Relaxed structures: amorphous Hf44Zr11Te45 oxide

A learned potential made each cell by melting and quenching, and DFT then relaxed it at 0 K.

A cell of the glass, with its volume free (Hf15O68Te15Zr4), relaxed in r2SCAN+rVV10:
102
Lattice="11.3495 0 0 0 11.3495 0 0 0 11.3495" pbc="T T T"
O 5.841 7.331 0.21
Hf 0.951 0.338 0.501
O 6.527 9.925 0.521
O 3.499 2.776 0.661
Te 7.727 2.686 0.755
O 9.145 10.018 1.159
O 7.855 0.807 1.422
O 0.67 10.027 1.44
O 4.012 8.066 1.722
Hf 10.835 8.505 1.701
O 6.11 3.021 1.771
O 7.978 5.025 1.948
O 2.329 0.853 2.146
O 11.151 1.261 2.125
Hf 5.981 8.719 2.051
Te 5.911 4.922 2.335
O 0.912 4.337 2.414
O 1.105 7.56 2.423
Hf 3.876 2.109 2.509
Te 10.564 3.166 2.462
O 10.078 6.753 2.565
O 7.035 7.335 2.936
Te 8.828 10.963 2.868
O 5.227 0.765 3.095
O 4.26 4.09 3.057
O 7.186 10.146 3.21
O 9.738 9.24 3.392
O 8.895 2.551 3.475
Hf 0.528 5.886 3.532
O 4.831 9.377 3.612
Zr 8.51 6.177 3.744
O 2.762 6.269 3.713
Hf 1.149 0.999 3.833
Te 2.589 8.166 3.865
O 6.699 4.8 4.035
O 10.117 4.775 3.966
O 2.738 2.431 4.201
O 11.291 2.607 4.195
O 0.347 10.637 4.263
Te 5.254 10.929 4.559
Hf 3.237 4.479 4.863
O 0.971 7.854 5.01
O 3.461 11.347 4.997
Zr 9.497 3.257 5.318
O 1.262 5.033 5.305
O 9.665 7.287 5.343
Hf 10.757 9.247 5.256
O 4.827 3.001 5.516
O 4.655 5.622 5.637
O 3.41 8.12 5.703
O 8.319 5.192 5.751
O 1.295 1.226 5.944
O 7.699 2.635 6.003
Hf 6.319 4.207 6.101
O 9.961 1.363 6.239
Te 8.317 0.418 6.258
Zr 3.425 1.692 6.311
O 9.257 10.103 6.309
O 2.746 3.627 6.847
O 0.626 9.84 6.819
O 10.444 4.561 6.942
Te 9.558 6.294 7.01
Hf 4.648 7.124 7.1
O 5.023 0.841 7.21
Hf 1.831 8.26 7.261
Hf 1.251 4.906 7.361
O 6.234 5.76 7.417
O 0.074 6.863 7.38
O 6.141 8.432 7.535
Te 0.562 0.623 7.556
O 2.654 6.372 7.609
O 2.453 0.558 8.005
O 3.476 9.155 7.979
O 8.035 0.623 8.091
O 0.523 2.55 8.095
O 6.253 3.372 8.171
Hf 6.224 1.393 8.703
O 4.871 6.862 9.244
Hf 6.027 5.087 9.289
O 1.293 8.679 9.29
Hf 3.722 10.72 9.265
O 0.72 4.665 9.396
O 5.832 10.695 9.358
Zr 6.273 8.562 9.46
Te 10.803 3.305 9.635
O 7.597 6.501 9.574
Te 10.824 9.037 9.561
O 4.406 1.525 9.702
O 4.273 4.352 10.017
O 8.197 9.115 10.032
Te 3.165 2.857 10.205
O 10.956 10.755 10.358
O 4.243 9.089 10.523
O 6.967 1.909 10.59
O 2.483 0.014 10.686
O 9.783 4.885 10.872
O 0.292 2.259 10.954
O 7.079 4.55 11.032
Te 7.993 10.738 11.032
O 10.632 7.974 11.116
Te 8.392 6.025 11.33
Te 3.926 7.394 11.269

A cell of the glass, with its volume free (Hf15O66Te15Zr3), relaxed in r2SCAN+rVV10:
99
Lattice="11.2641 0 0 0 11.2641 0 0 0 11.2641" pbc="T T T"
Hf 9.899 2.222 0.086
Te 4.52 7.356 0.38
Te 0.939 7.836 0.518
O 6.209 4.995 0.595
O 3.235 2.508 0.688
Hf 2.137 4.258 0.703
O 8.324 0.849 0.854
O 1.639 0.236 0.998
O 8.349 3.377 0.985
O 10.66 6.765 0.966
O 6.263 10.678 1.039
O 2.197 6.508 1.136
Zr 5.238 3.363 1.413
Hf 8.524 10.173 1.457
O 8.071 6.495 1.601
O 3.764 4.738 1.822
O 4.257 8.889 1.806
O 10.418 10.215 1.809
O 10.348 1.953 2.125
Te 4.688 10.716 2.066
O 1.15 4.494 2.385
O 5.997 1.875 2.554
Zr 7.972 2.148 2.622
Te 9.598 6.652 2.724
Hf 0.46 0.268 2.776
O 9.892 4.855 2.919
O 7.767 8.883 2.856
O 6.292 4.253 3.244
O 8.117 0.111 3.337
O 1.029 7.517 3.305
O 1.295 1.939 3.433
Zr 2.308 5.884 3.392
Te 5.909 6.089 3.454
O 1.809 10.118 3.485
Hf 11.195 3.354 3.602
O 5.537 10.366 3.769
O 4.154 5.646 4.176
O 8.941 2.621 4.304
O 7.94 6.169 4.273
Te 7.308 9.992 4.389
O 10.695 0.04 4.568
Te 1.308 8.843 4.748
O 1.21 4.917 4.785
O 2.907 7.821 5.012
O 5.874 7.034 5.248
Hf 9.594 1.245 5.572
O 11.089 2.803 5.627
O 5.184 1.595 5.884
Te 4.765 3.411 5.906
O 7.743 0.276 6.045
Te 7.846 7.043 6
O 9.885 6.707 6.131
O 2.409 10.034 6.231
O 5.525 9.68 6.293
O 3.003 3.092 6.492
Hf 4.432 8.009 6.453
Hf 1.23 3.938 6.555
O 7.421 5.548 7.013
Hf 5.925 0.207 7.112
O 4.049 6.102 7.408
Te 2.016 0.045 7.536
O 9.808 1.307 7.623
O 5.445 3.821 7.587
O 1.197 5.683 7.741
O 0.131 10.423 7.715
Te 10.562 7.358 7.807
O 6.071 7.684 7.902
O 4 0.022 7.984
O 3.34 8.426 8.142
O 8.951 8.349 8.226
O 0.613 3.14 8.261
O 6.566 1.548 8.537
Te 8.063 2.901 8.526
Hf 5.874 5.68 8.463
O 9.972 5.883 8.763
Te 10.023 11.134 8.829
Hf 2.713 6.579 8.935
O 6.169 10.367 9.052
Hf 7.283 8.545 9.416
O 2.102 10.537 9.354
O 7.05 4.166 9.542
Hf 0.156 4.552 9.454
Hf 4.093 9.777 9.462
O 9.597 3.565 9.761
O 8.465 1.519 9.876
O 4.458 6.156 9.965
O 7.16 6.649 10.021
O 0.799 7.185 9.996
O 2.134 4.925 10.077
O 10.958 0.771 10.194
Hf 6.71 0.644 10.587
O 5.492 8.625 10.605
O 3.063 8.193 10.682
Te 2.436 1.069 10.837
O 8.248 9.639 10.802
O 4.045 11.247 10.963
O 5.794 2.203 11.122
O 0.364 3.403 11.249
Te 7.971 5.218 11.247

A cell of the glass, with its volume free (Hf14O66Te15Zr4), relaxed in r2SCAN+rVV10:
99
Lattice="11.3282 0 0 0 11.3282 0 0 0 11.3282" pbc="T T T"
O 9.319 6.945 0.048
O 0.363 7.708 0.007
O 3.808 0.772 0.205
O 2.378 9.472 0.259
O 8.142 9.126 0.403
O 10.55 10.326 0.364
Hf 8.612 11.099 0.382
O 6.513 0.068 0.45
Hf 10.59 2.463 0.476
Te 2.641 2.272 0.553
O 6.926 5.527 0.56
O 1.017 1.387 0.718
Te 7.486 3.806 1.055
Hf 2.148 7.665 1.054
O 3.212 5.808 1.196
Te 4.906 10.849 1.193
Zr 10.119 8.466 1.309
O 9.263 1.338 1.416
O 5.894 7.994 1.39
O 11.289 3.881 1.599
O 0.652 8.633 2.237
O 8.665 4.301 2.437
O 9.761 6.949 2.618
O 5.166 0.566 2.744
O 2.795 1.974 2.695
O 3.221 8.16 2.714
O 1.074 6.268 2.798
O 9.175 9.381 2.925
Hf 10.518 5.158 2.957
O 5.845 3.881 3.088
Te 5.231 7.382 3.06
Te 2.253 4.754 3.691
O 7.093 7.093 3.792
Te 4.075 1.645 4.018
Hf 1.523 8.122 3.968
O 5.258 8.959 4.114
Te 10.164 10.967 4.195
Hf 8.863 7.735 4.269
O 0.649 10.049 4.32
O 0.482 4.466 4.517
Te 6.797 4.394 4.587
O 3.135 0.13 4.728
O 8.277 0.626 4.701
O 9.564 5.772 4.754
O 2.829 6.204 4.805
O 3.087 3.655 5.123
O 9.542 9.504 5.31
O 0.379 7.285 5.39
O 5.643 0.166 5.568
O 5.44 5.185 5.617
O 2.599 8.913 5.611
O 10.939 0.544 5.747
O 6.609 2.728 5.657
Hf 4.478 9.848 5.747
Hf 1.446 10.966 6
Te 7.244 0.971 6.193
Hf 10.904 5.464 6.263
O 8.361 7.708 6.473
Hf 3.57 5.031 6.633
O 0.423 9.588 7.072
O 8.973 5.175 7.24
O 1.594 5.587 7.207
Zr 1.554 7.745 7.21
O 1.596 1.331 7.305
O 5.458 8.98 7.255
Hf 9.839 8.997 7.323
O 3.204 10.636 7.277
O 11.054 3.778 7.381
Te 7.516 6.37 7.608
O 10.772 7.099 7.629
O 8.864 10.781 7.603
O 3.037 3.474 7.747
O 3.595 7.207 7.731
O 8.947 2.159 7.854
O 4.952 5.033 8.282
Te 10.019 0.734 8.44
Te 2.98 0.916 8.506
Te 5.726 3.365 8.738
Hf 1.295 3.837 8.721
Zr 9.448 3.886 8.917
Te 4.46 8.485 8.877
O 7.359 4.331 8.963
O 1.319 8.144 9.121
O 8.418 6.972 9.161
O 10.227 9.104 9.319
O 1.788 11.15 9.444
O 10.968 5.137 9.539
O 5.998 7.623 9.575
O 10.949 2.575 9.735
Hf 10.612 7.076 9.744
O 2.293 2.33 9.904
O 8.946 0.668 10.016
O 2.235 5.044 10.107
Zr 0.835 9.746 10.407
O 5.301 3.153 10.509
O 3.538 7.392 10.563
Te 3.906 5.537 10.796
O 8.954 3.657 11.079
Hf 7.339 7.392 11.168

A cell of the glass, with its volume free (Hf15O68Te15Zr4), relaxed in r2SCAN+rVV10:
102
Lattice="11.2297 0 0 0 11.2297 0 0 0 11.2297" pbc="T T T"
O 0.174 4.44 0.123
Te 7.393 10.973 0.232
O 7.173 3.525 0.291
O 4.055 3.988 0.401
O 1.873 2.268 0.616
Hf 1.32 6.345 0.578
O 9.088 1.699 0.691
O 5.323 7.027 0.728
O 2.132 8.227 0.68
O 4.065 0.589 1.011
Zr 10.915 2.291 1.076
Zr 5.791 4.987 1.09
Hf 9.963 8.792 1.107
O 10.902 7.094 1.198
Te 1.725 10.03 1.223
O 6.372 9.695 1.286
O 6.7 0.959 1.489
Hf 3.748 2.428 1.68
O 8.355 7.64 1.918
Zr 7.832 2.685 1.995
O 0.172 0.676 2.065
O 5.63 3.182 2.342
O 7.655 4.944 2.257
O 1.916 5.654 2.314
O 0.403 9.389 2.451
O 9.08 10.093 2.496
Hf 4.912 10.751 2.47
O 3.113 9.844 2.641
O 9.908 3.015 2.741
O 4.879 5.602 2.902
Te 3.996 7.262 2.92
Te 8.991 6.047 3.072
O 2.742 3.103 3.239
Hf 7.433 8.873 3.317
O 4.503 1.222 3.535
O 5.397 8.444 3.465
Hf 10.619 10.948 3.666
O 6.463 10.68 3.859
O 7.253 2.1 4.048
Hf 2.272 4.769 4.087
O 7.856 7.033 4.303
O 0.578 1.46 4.45
Te 5.453 2.635 4.458
O 8.955 4.568 4.542
O 3.241 6.668 4.592
O 10.296 7.532 4.64
O 9.364 0.95 4.789
Hf 10.213 2.939 4.825
O 0.585 4.151 4.927
O 8.414 9.617 4.983
Te 0.922 8.095 5.107
O 0.234 9.848 5.104
Hf 7.507 0.268 5.299
O 3.607 4.324 5.63
O 6.553 4.619 5.733
O 2.318 0.014 5.945
Te 1.667 1.745 5.963
O 5.824 1.428 6.054
Hf 9.133 8.143 6.23
Te 8.256 5.08 6.389
Te 4.695 5.563 6.521
O 2.342 8.587 6.608
O 9.163 3.362 6.668
O 7.027 8.062 6.721
O 0.28 7.31 6.8
O 11.204 1.911 6.944
O 9.84 9.687 7.221
O 7.192 10.868 7.225
O 4.921 10.043 7.704
Hf 2.848 10.274 7.675
O 5.133 4.281 7.829
O 3.134 5.797 7.859
Te 6.575 9.218 8.129
O 3.565 0.905 8.207
Zr 5.611 1.04 8.212
Hf 1.832 7.25 8.207
O 9.272 7.268 8.195
O 7.735 5.099 8.294
Hf 9.671 1.857 8.414
O 7.607 1.953 8.399
O 1.012 10.87 8.448
O 5.296 7.65 9.009
Te 10.738 9.777 8.962
O 2.676 8.777 9.143
O 9.596 0.035 9.221
O 2.358 3.343 9.301
O 5.274 2.598 9.512
Hf 7.075 3.61 9.535
Hf 4.042 4.502 9.554
Te 10.684 4.802 9.637
O 9.255 3.353 9.697
O 0.647 6.477 9.714
Te 8.151 7.033 9.66
O 0.087 2.005 9.944
Te 1.971 1.646 10.004
O 6.175 11.12 10
O 5.852 5.178 10.218
O 3.205 6.377 10.421
O 9.292 5.784 10.546
O 8.928 8.57 10.549
Te 4.303 7.985 10.606
O 11.177 9.929 11.141

A cell of the glass, with its volume free (Hf15O66Te15Zr3), relaxed in r2SCAN+rVV10:
99
Lattice="11.3692 0 0 0 11.3692 0 0 0 11.3692" pbc="T T T"
O 7.141 8.424 0.262
O 10.564 4.719 0.35
O 1.578 10.538 0.414
O 4.214 10.159 0.734
O 1.737 1.614 0.76
O 3.668 5.149 1
O 10.985 8.678 0.987
O 7.311 10.888 0.964
O 4.216 1.802 1.064
O 7.041 2.559 1.174
O 2.182 8.055 1.209
Hf 7.331 6.706 1.295
O 4.801 7.755 1.324
O 10.414 2.256 1.602
Hf 2.651 3.23 1.594
Te 9.44 4.014 1.676
Hf 5.86 9.659 1.768
O 10.773 11.129 1.806
Te 1.084 9.439 1.91
O 1.117 4.352 2.299
Hf 5.571 2.147 2.438
O 8.945 6.066 2.413
Te 4.261 6.251 2.429
O 6.061 5.744 2.583
O 5.734 0.187 2.756
O 4.41 3.726 2.868
O 7.116 8.214 2.883
Te 9.961 0.905 3.047
O 2.469 2.332 3.549
O 10.047 4.04 3.484
O 5.188 9.452 3.801
O 0.068 1.259 4.092
Te 0.901 4.269 4.164
O 2.626 4.977 4.412
O 0.142 6.032 4.413
O 9.85 10.477 4.409
Zr 9.375 5.862 4.478
O 1.801 8.345 4.468
O 3.236 11.042 4.515
O 5.404 2.035 4.581
Hf 5.38 0.001 4.781
Te 6.588 8.166 4.783
Hf 3.852 3.403 4.889
O 7.453 6.476 5.02
Hf 1.816 0.946 5.101
O 4.862 7.45 5.208
Hf 3.491 9.086 5.324
O 7.366 11.309 5.301
O 8.799 4.363 5.726
O 10.04 7.132 6.024
Hf 0.867 7.478 5.986
Te 8.982 10.726 6.021
O 2.742 2.324 6.135
O 4.599 4.733 6.194
O 4.896 10.202 6.324
O 9.569 1.17 6.408
O 1.276 11.248 6.701
O 1.858 5.949 6.789
Te 7.373 4.639 6.926
O 2.466 8.631 6.969
Te 3.743 5.961 7.376
O 11.299 8.746 7.431
O 7.535 2.788 7.6
Hf 9.743 7.497 8.034
O 10.18 3.506 8.068
Te 9.201 1.967 8.205
O 8.429 5.572 8.229
O 7.909 8.148 8.301
Zr 1.348 10.049 8.284
O 3.453 4.525 8.564
O 5.707 5.84 8.684
O 10.939 6.106 9.014
Te 5.372 10.452 8.979
Te 1.732 3.037 9.253
O 2.596 1.393 9.488
O 3.282 10.179 9.525
O 7.377 10.648 9.48
O 0.234 11.141 9.546
Hf 6.856 7.119 9.686
O 5.351 8.699 9.785
Hf 9.688 4.769 9.861
O 10.184 8.404 9.87
O 1.479 8.456 9.95
O 3.532 6.762 10.126
O 0.086 2.594 10.198
O 8.401 3.245 10.194
O 5.12 0.453 10.264
O 5.574 3.284 10.298
Hf 4.44 5.009 10.378
Te 6.916 2.092 10.69
O 2.58 3.782 10.8
O 8.508 6.217 10.764
Te 0.12 7.451 10.796
O 9.286 0.637 10.93
Hf 3.402 8.506 10.92
Te 8.49 10.245 11.009
Hf 3.246 0.435 11.229
Zr 11.348 0.811 11.246
O 6.072 5.924 11.251

A cell of the glass, with its volume free (Hf14O66Te15Zr4), relaxed in r2SCAN+rVV10:
99
Lattice="11.2512 0 0 0 11.2512 0 0 0 11.2512" pbc="T T T"
Hf 1.611 1.694 0.092
O 6.493 3.863 0.211
Te 6.124 7.632 0.217
O 4.124 4.997 0.28
O 9.752 9.096 0.346
O 1.753 6.183 0.643
O 0.842 11.098 0.682
O 10.686 2.483 0.998
O 8.212 1.71 1.098
Hf 8.104 5.066 1.09
Te 7.967 10.941 1.177
Te 10.602 7.683 1.275
O 4.27 1.443 1.415
O 6.959 8.879 1.417
Hf 6.086 2.47 1.519
O 3.906 9.917 1.529
Zr 0.733 4.355 1.623
Te 3.355 6.149 1.69
O 8.962 6.917 1.717
Hf 1.845 9.704 1.811
O 6.626 6.33 2.022
O 1.753 2.421 2.054
O 9.816 4.53 2.147
O 6.424 0.408 2.207
O 7.561 3.568 2.561
O 2.319 7.876 2.591
Te 4.408 0.067 2.693
Hf 9.486 2.509 2.743
O 2.474 4.866 2.698
O 5.081 3.585 2.837
O 2.417 0.131 2.948
O 10.612 0.82 3.075
Hf 7.736 7.743 3.189
O 9.097 9.243 3.24
O 0.231 6.182 3.371
O 0.553 9.56 3.496
O 0.117 3.412 3.628
Te 1.352 1.796 3.786
O 8.407 0.878 4.182
Te 6.148 4.311 4.195
Hf 1.22 7.711 4.327
Hf 10.13 10.518 4.308
O 3.026 2.538 4.447
O 8.544 6.328 4.353
Zr 10.162 5.268 4.561
O 8.997 3.419 4.716
O 6.781 8.633 4.731
O 6.427 2.642 5.03
O 4.545 4.79 5.197
O 2.403 6.506 5.451
O 2.567 8.966 5.493
O 10.917 7.663 5.617
Te 8.272 1.962 5.712
Te 3.005 3.932 5.906
O 9.119 9.822 6.002
Te 2.424 10.825 5.979
O 10.142 1.373 6.067
O 0.491 10.494 6.232
O 10.714 4.82 6.485
Te 7.248 9.055 6.495
O 3.998 2.785 6.984
Te 3.15 7.326 7.004
O 6.129 7.531 7.044
O 1.862 1.288 7.323
Zr 10.625 8.787 7.274
O 3.349 5.42 7.508
O 3.46 10.581 7.507
O 8.573 7.949 7.578
Hf 11.223 1.12 7.727
O 1.503 7.825 7.854
O 7.746 4.902 8.114
Te 10.319 4.894 8.319
O 5.71 0.217 8.385
Hf 3.948 1.308 8.379
O 10.47 10.631 8.399
O 10.382 2.976 8.534
Hf 7.093 6.752 8.587
O 0.791 5.316 8.918
O 5.513 5.441 9.236
Te 7.336 11.197 9.205
O 7.867 1.823 9.29
O 5.211 2.681 9.277
O 10.858 8.336 9.256
Hf 6.843 3.696 9.49
Te 3.688 4.928 9.614
O 3.176 6.773 9.684
O 6.551 8.468 9.774
O 0.178 1.154 9.875
Hf 1.149 7.093 9.947
O 2.977 1.22 10.044
Hf 10.976 10.176 10.385
Zr 9.678 2.176 10.574
O 8.824 4.023 10.634
O 9.222 0.074 10.714
O 7.482 6.412 10.77
O 6.636 11.167 10.988
O 1.367 3.646 11.107
O 10.725 6.404 11.147
O 1.238 8.786 11.202
